Relaxed crystal structures

Pr3Pt8Pb (R3m), relaxed in r2SCAN:
{"group": "R3m", "cell": {"a": 5.515, "c": 26.828}, "sites": [["Pr", "3a", 0, 0, 0], ["Pr", "3a", 0, 0, 0.1289], ["Pr", "3a", 0, 0, 0.5145], ["Pt", "3a", 0, 0, 0.3171], ["Pt", "3a", 0, 0, 0.8177], ["Pt", "9b", 0.1644, 0.8356, 0.4032], ["Pt", "9b", 0.1682, 0.8318, 0.8996], ["Pb", "3a", 0, 0, 0.6425]]}

Ho2Pd2Pb (Cmmm), relaxed in r2SCAN:
{"group": "Cmmm", "cell": {"a": 4.257, "b": 14.77, "c": 3.562}, "sites": [["Ho", "4i", 0, 0.1358, 0], ["Pd", "4j", 0, 0.3074, 0.5], ["Pb", "2c", 0.5, 0, 0.5]]}

Er5NiPb3 (P63/mcm), relaxed in r2SCAN:
{"group": "P6_3/mcm", "cell": {"a": 9.007, "c": 6.637}, "sites": [["Er", "4d", "1/3", "2/3", 0], ["Er", "6g", 0.236, 0, 0.25], ["Ni", "2b", 0, 0, 0], ["Pb", "6g", 0.5997, 0, 0.25]]}

La5RuPb3 (P63/mcm), relaxed in r2SCAN:
{"group": "P6_3/mcm", "cell": {"a": 9.715, "c": 7.17}, "sites": [["La", "4d", "1/3", "2/3", 0], ["La", "6g", 0.2296, 0, 0.25], ["Ru", "2b", 0, 0, 0], ["Pb", "6g", 0.5894, 0, 0.25]]}
